Relaxed crystal structures

Zr6ON2 (Pnnm), relaxed in r2SCAN:
{"group": "Pnnm", "cell": {"a": 5.198, "b": 5.662, "c": 9.851}, "sites": [["Zr", "4g", 0.2396, 0.3345, 0], ["Zr", "8h", 0.2515, 0.8352, 0.17], ["O", "2a", 0, 0, 0], ["N", "4f", 0, 0.5, 0.1643]]}

Zr6ON2 (P-31m), relaxed in r2SCAN:
{"group": "P-31m", "cell": {"a": 5.647, "c": 5.209}, "sites": [["Zr", "6k", 0.3352, 0, 0.2562], ["O", "1a", 0, 0, 0], ["N", "2d", "1/3", "2/3", 0.5]]}
